Relaxed structures from a DFT study of Hf3Si2 (P4/mbm)

They can include metastable forms and reference structures, such as a clean host or a free molecule. Learned potentials proposed many of the starting structures, and made any amorphous part.

A crystal (Hf3Si2), relaxed in rev-vdW-DF2:
{"group": "P4/mbm", "cell": {"a": 7.01, "c": 3.643}, "sites": [["Hf", "2a", 0, 0, 0], ["Hf", "4h", 0.1738, 0.3262, 0.5], ["Si", "4g", 0.124, 0.624, 0]]}
